Crystal record: PbBiSe2F (P4/nmm)

This crystal was built from BaBiSe2F (P4/nmm; itself a constructed crystal) by replacing Ba by Pb.

We optimised the atoms and lattice with plane-wave HSE06 in VASP, keeping the symmetry. For comparison we relaxed it with r2SCAN (VASP) and the machine-learned potential SevenNet-l3i5.

Computing times, on virtual CPUs of a shared Intel Xeon server
Method | k-points | One run
HSE06 (VASP) | 3×3×1 | 5.5 min on 2 CPUs
r2SCAN (VASP) | 6×6×2 | 2.7 min on 6 CPUs
SCAN+rVV10 (VASP) | 6×6×2 | 11 min on 2 CPUs
MS2 (VASP) | 6×6×2 | 17 min on 1 CPU
HSE06+BSE (VASP) | 7×7×2 | 32 min on 16 CPUs
SevenNet-l3i5 | n/a | under 1 s on 1 CPU
One run is the wall time to compute the 10-atom cell from scratch, at fixed geometry with those k-points, plus any analysis of its bands, orbitals and charges, which differs between methods. Semilocal runs correct the energies, forces and stresses of HSE06 (VASP) for a coarse k-mesh, and a single run's time leaves them out. The time of a method with +BSE in its name includes its semilocal bands and screening, but not the run whose gap it borrows.

Spin-orbit coupling is left out of the properties listed below, though the crystal holds Bi and Pb. Optical values are for the mean permittivity over polarisations, from direct transitions, broadened by 0.1 eV or more, and lack excitons, local fields and phonons. They have a k-mesh of their own (10×10×4), which can leave them a few per cent off. For HSE06 they come from its own bands, often on a coarser mesh. The onset of absorption is not the band gap. In tests on known crystals, it was typically 23% too low in PBEsol and 8% too low in r2SCAN, but 9% too high with the hybrid HSE06. The HSE06 k-mesh is coarse, which can put its gap about 0.1 eV off.

Property | Method and value
Band gap (eV) | HSE06 gives 1.18, r2SCAN gives 1.09
Formation energy (eV/atom) | HSE06 gives −1.015, r2SCAN gives −1.104, SevenNet-l3i5 gives −0.990
Volume per atom (Å³) | HSE06 gives 25.15, r2SCAN gives 25.22, SevenNet-l3i5 gives 25.91
Onset of strong absorption (10 per μm), in eV | HSE06 gives 1.56, r2SCAN gives 1.31
Reflectance at 589 nm (%) | HSE06 gives 39.0, r2SCAN gives 47.9
Refractive index at 589 nm | HSE06 gives 3.69, r2SCAN gives 3.78

WC in the program GPAW disagrees on the band gap, giving 0.73 eV. PBEsol in the program VASP disagrees on the band gap, giving 0.74 eV.

At 0 K, PBEsol in the program VASP finds no imaginary vibration at the zone centre.

The crystal is tetragonal (P4/nmm). Its primitive cell in POSCAR format:
PbBiSe2F
1.0
2.9248 0 2.9248
2.9248 0 -2.9248
0 14.7029 0
F Se Pb Bi
2 4 2 2
Direct
0 0 0
0.5 0.5 0
0.5 0 0.396
0 0.5 0.604
0.5 0 0.8112
0 0.5 0.1888
0.5 0 0.1036
0 0.5 0.8964
0.5 0 0.6328
0 0.5 0.3672

Bi has 6 Se at 2.62 to 3.48 Å; Pb has 4 F at 2.57 and 4 Se at 3.18 Å.